Relaxed structures from a DFT study of these cases:
- a Ga vacancy with added 2 H near the interface of amorphous HfO2 on amorphous InGa3Zn2O8
- a Ga vacancy near the interface of amorphous HfO2 on amorphous InGa3Zn2O8

They can include metastable forms and reference structures, such as a clean host or a free molecule. Learned potentials proposed many of the starting structures, and made any amorphous part.

A periodic cell (Ga29H2Hf40In10O160Zn20, charge +4, net moment 1 μB), relaxed in r2SCAN:
261
Lattice="11 0 0 0 11 0 0 0 25.96" pbc="T T T"
O 6.35 8.424 0.021
Ga 0.879 4.849 0.193
O 0.616 1.32 0.36
Ga 1.834 9.341 0.519
O 4.316 10.973 0.641
O 4.556 5.743 0.71
Zn 4.759 1.888 0.945
O 0.507 8.081 0.864
O 3.464 8.438 0.881
O 10.281 5.83 0.969
In 9.758 2.386 1.054
O 7.635 9.984 1.29
Zn 7.234 0.857 1.698
O 1.855 5.496 1.677
O 7.224 5.816 1.661
Zn 7.09 7.871 1.74
In 9.854 9.778 1.782
O 1.1 10.366 1.909
Zn 5.746 4.541 2.021
Ga 1.425 1.282 2.106
O 6.236 2.578 2.109
Ga 4.532 9.741 2.054
O 3.18 2 2.158
O 8.982 7.823 2.244
Ga 0.547 6.751 2.287
O 9.31 0.777 2.422
O 0.62 3.013 2.388
In 3.503 6.735 2.417
O 8.904 3.629 2.512
Ga 8.939 5.495 2.472
Zn 2.658 3.817 2.676
O 5.28 8.04 2.787
O 5.803 0.042 2.974
O 1.746 7.826 3.176
O 4.301 4.832 3.327
O 3.397 10.091 3.47
Zn 7.571 2.804 3.594
O 10.605 5.757 3.552
Zn 4.031 0.953 3.665
Ga 1.533 9.647 3.693
Ga 0.242 4.047 3.911
O 10.358 9.575 3.939
O 1.202 0.711 4.046
O 8.166 5.965 4.187
In 10.111 0.749 4.448
In 9.034 7.883 4.382
Ga 6.759 10.593 4.461
O 1.977 4.253 4.576
Ga 5.473 7.804 4.642
O 7.1 8.825 4.663
O 3.567 6.856 4.779
O 8.06 0.883 4.929
O 10.311 2.903 5.018
O 6.686 3.431 5.119
Ga 3.586 4.998 5.113
O 3.679 1.799 5.295
Ga 7.258 5.101 5.484
O 5.933 6.347 5.642
O 1.672 9.341 5.587
O 5.926 0.164 6.008
In 1.897 1.087 6.05
Ga 2.8 7.993 5.985
Zn 5.131 2.695 6.07
O 9.674 7.829 6.32
O 4.618 8.609 6.322
O 10.776 0.217 6.489
Zn 10.944 9.243 6.485
O 4.239 4.38 6.749
Ga 7.543 1.022 6.758
Ga 10.511 3.28 6.794
Ga 4.748 10.295 7.078
O 7.941 5.141 7.232
O 10.569 5.016 7.293
Zn 5.819 7.175 7.319
O 1.002 2.407 7.444
O 9.115 2.197 7.538
Ga 9.199 6.509 7.543
O 3.079 10.965 7.486
O 6.327 2.207 7.591
O 2.185 7.285 7.559
O 8.336 10.676 7.864
Ga 10.014 0.522 8.225
Zn 0.875 5.929 8.273
O 7.433 7.551 8.334
In 7.778 3.5 8.584
Ga 4.538 4.452 8.598
O 5.744 10.207 8.633
O 0.366 9.945 8.703
O 4.724 6.425 8.771
O 10.369 7.119 8.824
Ga 7.444 9.342 8.88
Ga 2.188 10.386 8.979
Zn 5.646 1.258 9.144
Zn 1.675 2.767 9.149
Ga 3.151 7.298 9.139
O 3.665 2.955 9.223
O 6.174 4.479 9.603
O 3.357 9.065 9.643
O 2.146 5.877 9.829
Ga 10.544 8.631 9.774
O 1.942 0.847 10.086
O 9.927 0.951 10.083
O 7.237 1.96 10.071
In 6.485 6.542 10.178
O 8.884 9.261 10.247
O 9.194 5.446 10.301
O 8.841 4.015 10.499
H 1.253 7.05 10.453
O 6.44 8.731 10.57
O 4.881 0.575 10.739
O 0.779 3.626 10.662
O 1.013 7.969 10.736
Ga 4.831 9.741 10.685
Ga 8.353 0.911 11.074
Zn 0.47 0.332 11.204
In 3.463 1.937 11.217
O 8.386 6.214 11.17
Ga 1.947 4.833 11.439
Zn 7.084 3.404 11.47
O 3.534 3.963 11.744
O 5.085 6.611 11.745
Ga 7.891 8.97 11.816
In 10.185 3.15 12.069
O 10.99 9.681 12.167
O 7.639 10.717 12.314
H 9.703 6.839 12.36
O 4.415 9.283 12.405
O 8.279 2.114 12.535
Ga 4.735 5.048 12.536
Ga 0.93 8.126 12.605
O 1.865 6.279 12.724
O 10.945 1.343 12.789
O 2.814 0.995 12.948
O 6.216 4.081 12.95
O 10.354 7.067 13.064
Zn 5.623 7.948 13.141
O 7.576 7.841 13.169
O 1.232 3.723 13.281
Zn 10.263 10.591 13.614
O 9.7 4.351 13.717
Zn 3.535 10.292 13.662
Hf 0.375 5.434 14
Hf 1.476 1.894 14.144
Hf 7.315 0.938 14.166
O 1.905 8.492 14.165
O 4.349 5.332 14.372
Zn 8.444 6.881 14.656
O 5.613 2.11 14.766
Hf 3.208 7.015 14.841
O 8.832 10.792 14.836
Hf 5.843 4.118 15.04
O 4.942 8.006 14.958
O 0.576 0.059 15.133
O 6.045 10.68 15.254
O 8.316 2.256 15.379
O 7.472 5.209 15.41
O 1.756 5.637 15.463
O 3.262 10.563 15.517
O 2.861 2.399 15.556
O 0.054 2.518 15.567
O 10.161 5.969 15.62
Hf 9.275 4.057 15.854
Hf 4.54 1.024 16.168
Hf 9.869 0.977 16.156
O 7.91 7.945 16.173
Hf 1.49 9.574 16.232
Hf 6.158 8.966 16.475
O 2.696 7.755 16.651
O 10.994 8.162 16.709
O 5.518 4.091 17.009
Hf 1.822 3.109 17.201
O 0.014 4.213 17.163
Hf 0.74 6.301 17.17
O 10.218 10.467 17.48
O 5.935 1.298 17.599
O 8.457 4.394 17.645
O 5.464 7.289 17.569
Hf 9.148 8.581 17.733
Hf 6.862 5.751 17.848
O 9.464 1.929 17.902
O 3.51 2.007 17.929
O 4.936 9.831 17.932
O 7.522 9.827 17.865
O 2.176 10.16 17.929
O 2.251 4.91 18.075
O 1.018 1.8 18.47
Hf 3.683 8.174 18.491
O 8.264 6.958 18.69
Hf 5.303 2.95 18.792
O 10.763 5.856 18.936
Hf 10.043 3.732 18.95
O 1.656 7.577 18.994
Hf 6.423 0.045 19.235
Hf 10.095 0.481 19.259
Hf 2.696 0.583 19.347
O 6.075 4.894 19.424
O 10.151 8.552 19.537
O 3.843 6.574 19.742
O 6.931 2.181 19.778
O 4.649 1.004 20
Hf 1.797 5.691 19.977
O 3.254 9.508 20.115
O 8.381 10.883 20.124
O 8.811 4.62 20.235
O 0.789 10.885 20.206
O 0.728 3.952 20.306
O 4.229 3.514 20.434
O 9.862 2.156 20.459
Hf 9.484 6.581 20.462
Hf 0.974 8.856 20.547
O 6.16 9.811 20.925
O 2.373 1.709 21.11
Hf 4.759 5.387 21.21
Hf 7.636 3.304 21.3
O 0.428 6.865 21.286
O 8.069 7.747 21.315
Hf 0.556 2.343 21.55
O 2.667 5.626 21.787
Hf 8.124 9.687 21.796
Hf 4.392 9.093 21.867
O 10.304 9.515 21.943
Hf 4.224 2.067 21.996
O 6.659 4.941 21.991
O 5.331 7.233 22.039
O 2.301 8.488 22.171
O 4.22 0.009 22.507
O 6.246 2.182 22.491
O 9.17 5.749 22.452
O 8.722 2.851 22.939
O 4.265 4.015 22.906
Hf 7.269 6.712 22.935
O 0.488 3.526 23.136
Hf 1.639 6.815 23.101
O 0.452 0.969 23.219
O 7.234 8.745 23.491
O 8.694 10.816 23.484
Hf 10.695 10.186 23.758
Hf 9.666 4.422 23.886
O 3.179 1.757 24.02
O 0.322 8.229 23.994
O 4.325 8.961 24.012
Hf 7.105 2.212 24.381
O 3.123 6.402 24.427
O 0.33 5.821 24.542
O 5.822 5.993 24.452
Hf 3.921 10.897 24.538
O 6.066 0.345 24.643
Hf 1.277 2.209 24.66
O 8.504 6.542 24.721
Hf 4.146 4.497 24.795
O 1.923 10.298 24.928
O 8.07 3.888 25.099
Hf 7.513 10.015 25.093
Hf 4.66 7.475 25.32
O 5.441 3.023 25.395
Hf 10.185 7.369 25.416
O 10.688 3.505 25.526
O 2.346 3.836 25.485
O 9.599 9.444 25.522
Zn 7.202 5.447 25.764
O 8.177 1.217 25.897

A periodic cell (Ga29H2Hf40In10O160Zn20, charge +2, net moment 1 μB), relaxed in r2SCAN:
261
Lattice="11 0 0 0 11 0 0 0 25.96" pbc="T T T"
O 8.319 1.42 0.042
O 6.365 8.374 0.015
Ga 0.916 4.93 0.165
O 0.788 1.422 0.503
Ga 1.957 9.411 0.632
O 4.642 5.747 0.73
O 4.543 10.957 0.721
Zn 5.021 1.86 0.87
O 3.537 8.437 0.913
O 10.397 5.914 0.979
O 0.465 8.3 1.01
In 9.911 2.469 1.144
O 7.918 9.896 1.296
O 1.95 5.744 1.554
Zn 7.577 0.778 1.749
O 7.343 5.86 1.698
Zn 7.221 7.968 1.757
In 9.972 9.768 1.939
Zn 2.822 3.962 1.988
Zn 5.849 4.621 2.007
O 3.417 2.091 2.076
O 1.367 10.454 2.079
Ga 1.675 1.378 2.178
Ga 4.813 9.925 2.24
Ga 0.681 6.909 2.34
O 6.235 2.723 2.405
O 9.126 7.757 2.433
O 9.591 0.844 2.494
O 0.938 3.213 2.472
In 3.681 6.849 2.455
O 9.088 3.747 2.61
Ga 9.063 5.645 2.555
O 5.47 8.173 2.875
O 6.152 0.176 3.007
O 4.218 4.824 3.158
O 1.966 7.929 3.27
Zn 4.803 1.693 3.527
O 10.791 5.873 3.6
O 3.75 10.382 3.648
Zn 7.744 2.995 3.759
Ga 1.995 9.822 3.765
Ga 0.422 4.184 3.972
O 1.41 0.939 4.085
O 10.323 9.691 4.152
O 8.291 5.999 4.333
In 10.303 0.869 4.537
In 9.061 7.962 4.536
Ga 6.989 10.819 4.606
O 3.951 6.778 4.735
Ga 5.691 7.895 4.76
O 7.241 9.042 4.829
O 8.238 1.2 4.934
O 4.144 2.729 5.028
Ga 3.764 4.796 4.974
O 10.484 3.065 5.13
O 1.944 4.391 5.099
O 7.072 3.577 5.501
In 2.282 1.984 5.639
O 1.899 9.36 5.571
Ga 7.545 5.32 5.843
Ga 2.967 7.919 5.799
O 5.958 0.67 5.89
O 6.298 6.648 5.995
O 4.713 8.821 6.208
Zn 0.074 9.355 6.256
O 9.902 7.815 6.403
O 10.956 0.384 6.533
Zn 5.389 3.108 6.496
Ga 7.684 1.599 6.738
Ga 4.753 10.6 6.771
O 3.146 0.499 6.944
Ga 10.62 3.403 6.94
O 4.134 4.602 6.92
Zn 1.952 5.02 7.204
O 2.278 6.972 7.171
O 1.395 2.875 7.296
O 8.35 5.377 7.54
O 8.268 10.928 7.529
O 0 5.094 7.581
Ga 9.852 6.501 7.628
Zn 5.819 7.599 7.568
O 9.313 2.382 7.752
O 6.624 2.542 7.954
Ga 9.954 0.555 8.059
Ga 2.142 10.461 8.116
O 0.675 9.403 8.167
O 5.525 10.702 8.444
O 7.305 8.222 8.756
O 3.367 9.204 8.772
Ga 7.227 10.067 8.829
Zn 2.257 2.328 8.869
Ga 4.395 4.787 8.867
O 4.688 6.838 8.934
Ga 2.896 7.342 8.871
H 8.855 7.947 9.114
Zn 5.461 1.552 9.155
In 7.883 4.009 9.17
O 4.066 2.913 9.293
O 2.572 5.33 9.305
O 9.823 7.657 9.273
O 6.046 4.85 9.649
O 2.209 0.499 9.651
O 10.332 0.035 9.783
Ga 0.046 9.213 9.867
O 1.606 7.734 10.184
O 7.614 0.091 10.304
In 6.432 6.93 10.349
Ga 3.981 10.012 10.339
H 1.178 6.911 10.487
O 1.49 2.913 10.588
O 8.252 5.651 10.721
O 8.546 2.908 10.794
O 4.81 0.742 10.866
O 5.554 9.12 10.911
Zn 0.832 1.026 11.02
Ga 1.853 4.676 10.96
Ga 8.787 1.202 11.402
In 3.553 2.34 11.44
In 9.724 6.885 11.428
O 8.223 8.5 11.489
Ga 6.326 10.757 11.648
O 0.599 5.794 11.74
O 0.049 8.841 11.729
O 3.501 4.366 11.801
O 2.878 9.672 11.788
Zn 7.88 4.112 12.266
O 5.928 6.684 12.314
O 10.391 0.842 12.363
Ga 1.867 8.265 12.376
O 8.23 9.38 12.472
O 7.385 1.018 12.649
O 2.316 1.211 12.691
Ga 4.809 5.292 12.723
O 3.246 7.026 12.762
O 6.091 3.918 13.02
Zn 5.183 8.376 12.95
Zn 10.189 9.96 13.159
O 5.392 10.42 13.234
O 0.84 3.517 13.409
Zn 3.438 10.691 13.351
O 9.769 6.963 13.452
O 9.188 4.28 13.703
Hf 0.008 5.283 13.802
Hf 0.878 1.731 14.085
O 1.652 8.342 14.265
Hf 6.561 0.702 14.507
O 4.321 5.194 14.563
Zn 8.425 6.57 14.776
Hf 3.246 6.938 14.826
O 0.04 10.615 14.841
O 5.003 7.988 14.896
O 4.83 1.9 14.974
O 10.131 2.065 15.145
Hf 5.731 3.783 15.117
O 1.541 5.687 15.138
O 2.83 10.538 15.125
O 8.113 10.595 15.054
O 7.405 2.44 15.273
O 7.25 5.129 15.604
O 2.064 2.025 15.707
Hf 8.979 3.712 15.742
O 10.017 5.561 15.684
O 5.493 10.492 15.786
Hf 9.51 0.431 16.091
O 7.924 7.806 16.128
Hf 1.369 9.423 16.078
Hf 3.965 0.673 16.407
Hf 6.154 8.731 16.508
O 2.69 7.801 16.657
O 10.925 7.878 16.68
Hf 0.58 5.984 16.937
O 10.936 3.761 17.023
O 5.422 3.941 17.124
Hf 1.756 2.96 17.417
O 10.477 10.218 17.424
O 5.412 7.033 17.468
O 2.502 10.448 17.606
O 5.71 1.08 17.708
O 8.39 4.112 17.675
Hf 9.173 8.35 17.727
O 9.316 1.588 17.795
Hf 6.807 5.511 17.779
O 7.687 9.771 17.8
O 2.153 4.895 17.931
O 3.416 1.973 18.072
O 5.143 9.433 18.251
Hf 3.703 7.967 18.473
O 0.868 1.673 18.65
O 8.23 6.769 18.649
Hf 5.289 2.777 18.831
O 10.725 5.661 18.831
Hf 9.961 3.499 18.861
O 1.68 7.542 19.066
Hf 10.111 0.315 19.188
Hf 6.438 10.872 19.208
Hf 2.679 0.426 19.447
O 6.139 4.694 19.494
O 10.132 8.371 19.544
O 3.84 6.337 19.64
O 6.936 2.029 19.81
Hf 1.757 5.611 19.897
O 4.608 0.886 20.1
O 3.22 9.421 20.092
O 0.808 10.667 20.146
O 8.41 10.732 20.118
O 0.754 3.835 20.244
O 8.878 4.46 20.26
O 9.861 1.987 20.416
Hf 9.464 6.445 20.41
O 4.2 3.402 20.466
Hf 0.966 8.698 20.581
O 6.173 9.762 20.999
O 2.331 1.586 21.211
Hf 4.766 5.282 21.181
Hf 7.596 3.235 21.274
O 0.407 6.713 21.28
O 8.073 7.656 21.294
Hf 0.533 2.302 21.536
O 2.667 5.55 21.72
Hf 8.125 9.608 21.802
Hf 4.404 9.046 21.874
Hf 4.241 1.987 22.015
O 6.661 4.887 22.012
O 5.302 7.172 21.996
O 10.302 9.398 21.966
O 2.338 8.387 22.161
O 6.26 2.145 22.546
O 9.159 5.695 22.463
O 4.233 10.959 22.576
O 8.795 2.793 22.892
O 4.274 3.972 22.915
Hf 7.279 6.658 22.929
O 0.585 3.482 23.142
Hf 1.71 6.718 23.08
O 0.47 0.944 23.312
O 7.218 8.69 23.48
O 8.697 10.784 23.476
Hf 10.696 10.141 23.731
Hf 9.749 4.374 23.827
O 4.341 8.929 24.025
O 3.288 1.754 24.117
O 0.504 8.24 24.059
Hf 7.263 2.187 24.383
O 3.185 6.319 24.405
O 0.359 5.809 24.497
O 5.873 5.962 24.469
Hf 4.05 10.868 24.605
O 6.21 0.329 24.721
Hf 1.376 2.168 24.705
O 8.571 6.685 24.73
Hf 4.257 4.48 24.781
O 8.123 3.982 24.982
Hf 7.578 9.885 25.126
O 2.076 10.395 25.072
O 5.603 3.046 25.425
Hf 10.278 7.4 25.419
Hf 4.698 7.469 25.356
O 9.659 9.414 25.424
O 10.774 3.525 25.539
O 2.449 3.842 25.642
Zn 7.334 5.533 25.781

A periodic cell (Ga29H2Hf40In10O160Zn20, charge +2, net moment 1 μB), relaxed in r2SCAN:
261
Lattice="11 0 0 0 11 0 0 0 25.96" pbc="T T T"
O 8.291 1.41 0.032
O 6.352 8.376 0.01
Ga 0.894 4.928 0.173
O 0.765 1.424 0.497
Ga 1.926 9.422 0.635
O 4.612 5.742 0.731
O 4.506 10.962 0.715
Zn 5.003 1.862 0.886
O 3.507 8.443 0.909
O 10.373 5.928 0.972
O 0.428 8.314 0.996
In 9.877 2.477 1.135
O 7.918 9.883 1.282
O 1.922 5.757 1.554
Zn 7.558 0.757 1.743
O 7.316 5.878 1.709
Zn 7.201 7.981 1.77
Zn 2.812 3.972 1.99
Zn 5.819 4.642 2.025
In 9.956 9.766 1.959
O 3.393 2.095 2.082
O 1.329 10.466 2.075
Ga 1.647 1.389 2.176
Ga 4.755 9.933 2.243
Ga 0.638 6.925 2.33
O 6.188 2.74 2.416
O 0.917 3.23 2.443
O 9.56 0.853 2.475
In 3.628 6.868 2.463
O 9.103 7.76 2.475
O 9.046 3.765 2.59
Ga 9.033 5.666 2.58
O 5.426 8.176 2.865
O 6.113 0.169 2.984
O 4.188 4.852 3.168
O 1.905 7.961 3.261
Zn 4.774 1.705 3.549
O 10.768 5.882 3.59
Zn 7.713 2.999 3.744
O 3.695 10.367 3.658
Ga 1.922 9.846 3.785
Ga 0.402 4.198 3.944
O 1.373 0.953 4.079
O 10.29 9.716 4.151
O 8.301 6.007 4.373
In 10.255 0.888 4.524
In 9.051 7.979 4.59
Ga 6.94 10.814 4.597
O 3.852 6.804 4.734
Ga 5.629 7.904 4.744
O 7.193 9.036 4.832
O 8.177 1.212 4.878
O 4.082 2.748 5.031
Ga 3.715 4.829 4.981
O 10.46 3.065 5.073
O 1.9 4.406 5.092
O 7.052 3.57 5.512
In 2.209 2.016 5.648
O 1.806 9.383 5.599
O 5.881 0.683 5.841
Ga 2.898 7.956 5.808
Ga 7.518 5.328 5.859
O 6.195 6.594 5.926
O 4.646 8.831 6.19
Zn 0.006 9.438 6.345
O 10.9 0.459 6.525
Zn 5.318 3.131 6.491
O 9.841 7.913 6.49
Ga 7.633 1.687 6.672
Ga 4.69 10.616 6.747
O 3.081 0.52 6.947
Ga 10.551 3.484 6.87
O 4.066 4.632 6.921
Zn 1.865 5.083 7.195
O 2.196 7.045 7.207
O 1.312 2.917 7.299
O 10.912 5.176 7.436
O 8.239 0.007 7.476
Zn 5.806 7.586 7.505
O 9.194 2.512 7.64
O 8.265 5.452 7.572
Ga 9.763 6.597 7.75
O 6.543 2.555 7.927
Ga 9.893 0.696 8.055
Ga 2.097 10.572 8.203
O 0.464 9.748 8.356
O 5.483 10.674 8.412
O 7.218 8.201 8.662
Ga 7.226 10.027 8.714
O 3.253 9.24 8.812
Zn 2.218 2.44 8.862
Ga 4.392 4.802 8.856
O 4.688 6.837 8.898
Ga 2.939 7.342 8.86
Zn 5.441 1.524 9.123
In 7.839 4.013 9.127
O 4.057 2.929 9.278
O 2.557 5.346 9.303
O 10.177 7.387 9.394
O 2.269 0.615 9.707
O 6.028 4.873 9.664
O 10.197 0.71 9.829
Ga 0.222 8.831 9.876
O 7.63 10.974 10.228
In 6.471 6.972 10.311
O 1.773 7.704 10.306
Ga 4.004 10.023 10.348
O 1.517 2.971 10.623
H 1.324 6.886 10.595
O 8.432 2.917 10.759
O 8.223 5.621 10.778
O 4.869 0.734 10.854
Zn 0.788 1.117 10.937
O 5.537 9.076 10.919
Ga 1.915 4.708 10.981
Ga 8.87 1.189 11.174
In 3.578 2.333 11.393
In 9.757 6.785 11.374
O 8.267 8.399 11.511
Ga 6.399 10.716 11.599
O 0.089 8.867 11.748
O 3.555 4.38 11.807
O 0.646 5.789 11.825
O 2.903 9.749 11.822
Zn 7.892 4.079 12.244
O 5.953 6.664 12.291
O 10.483 0.911 12.405
Ga 1.906 8.364 12.451
O 8.261 9.323 12.45
O 7.528 0.944 12.57
Ga 4.906 5.241 12.714
O 2.47 1.277 12.781
O 3.274 7.116 12.807
Zn 5.182 8.348 12.927
O 6.133 3.858 13.053
Zn 10.141 10.111 13.079
O 5.48 10.403 13.207
O 0.879 3.466 13.407
Zn 3.557 10.751 13.373
O 9.862 7.061 13.512
O 9.192 4.441 13.684
Hf 0.132 5.18 13.818
H 10.485 7.726 13.866
Hf 0.916 1.639 14.042
O 1.501 8.255 14.287
Hf 6.658 0.687 14.431
O 4.372 5.177 14.556
Zn 8.444 6.465 14.839
Hf 3.294 6.902 14.827
O 0.111 10.634 14.833
O 5.035 7.963 14.901
O 4.884 1.848 14.977
O 8.225 10.605 14.989
O 10.178 2.097 15.134
Hf 5.751 3.729 15.136
O 2.937 10.384 15.129
O 7.461 2.432 15.248
O 1.615 5.608 15.165
O 7.261 5.094 15.647
O 2.09 1.911 15.696
O 10.085 5.549 15.68
O 5.621 10.48 15.75
Hf 9.018 3.711 15.767
Hf 9.573 0.45 16.073
O 7.98 7.827 16.071
Hf 1.385 9.405 16.094
Hf 4.04 0.592 16.402
Hf 6.187 8.7 16.491
O 2.696 7.745 16.655
O 10.949 7.856 16.677
O 10.971 3.748 17.025
Hf 0.644 5.973 16.965
O 5.434 3.905 17.143
Hf 1.787 2.908 17.373
O 10.496 10.199 17.407
O 5.453 7.003 17.484
O 2.501 10.418 17.6
O 5.734 1.05 17.706
O 8.427 4.085 17.679
Hf 9.191 8.329 17.716
O 9.343 1.574 17.787
Hf 6.815 5.461 17.814
O 7.69 9.724 17.805
O 2.186 4.842 17.946
O 3.439 1.925 18.049
O 5.122 9.434 18.19
Hf 3.723 7.933 18.468
O 0.89 1.661 18.631
O 8.25 6.74 18.625
Hf 5.286 2.732 18.845
O 10.751 5.633 18.829
Hf 10.012 3.478 18.873
O 1.695 7.497 19.05
Hf 10.121 0.291 19.181
Hf 6.451 10.842 19.201
Hf 2.686 0.405 19.435
O 6.177 4.626 19.529
O 10.148 8.343 19.531
O 3.864 6.306 19.641
O 6.942 1.985 19.81
Hf 1.778 5.571 19.904
O 4.61 0.867 20.094
O 3.232 9.387 20.077
O 0.819 10.635 20.12
O 8.42 10.704 20.101
O 0.757 3.815 20.267
O 8.901 4.434 20.258
O 9.888 1.953 20.409
Hf 9.475 6.424 20.411
O 4.189 3.385 20.468
Hf 0.981 8.669 20.565
O 6.171 9.735 20.978
O 2.326 1.557 21.203
Hf 4.763 5.261 21.206
Hf 7.579 3.233 21.256
O 0.415 6.693 21.272
O 8.076 7.636 21.282
Hf 0.534 2.276 21.554
O 2.674 5.538 21.727
Hf 8.128 9.59 21.791
Hf 4.403 9.029 21.877
O 10.306 9.384 21.949
Hf 4.229 1.972 22.022
O 6.658 4.876 22.029
O 5.3 7.156 21.997
O 2.339 8.372 22.151
O 6.248 2.137 22.532
O 9.163 5.692 22.456
O 4.232 10.944 22.571
O 8.779 2.794 22.876
O 4.268 3.96 22.923
Hf 7.277 6.65 22.932
O 0.577 3.474 23.147
Hf 1.703 6.709 23.085
O 0.46 0.938 23.312
O 7.209 8.682 23.466
O 8.69 10.775 23.451
Hf 10.691 10.129 23.718
Hf 9.735 4.364 23.822
O 0.503 8.231 24.047
O 4.328 8.917 24.025
O 3.271 1.741 24.104
Hf 7.239 2.183 24.377
O 3.178 6.315 24.403
O 0.35 5.801 24.493
O 5.864 5.958 24.478
Hf 4.031 10.856 24.604
O 6.193 0.32 24.711
Hf 1.364 2.167 24.71
O 8.558 6.667 24.722
Hf 4.246 4.479 24.793
O 8.106 3.975 24.977
Hf 7.566 9.88 25.113
O 2.051 10.39 25.063
O 5.585 3.034 25.422
Hf 10.265 7.395 25.403
Hf 4.686 7.464 25.368
O 9.637 9.397 25.385
O 10.755 3.526 25.537
O 2.434 3.841 25.643
Zn 7.328 5.524 25.794
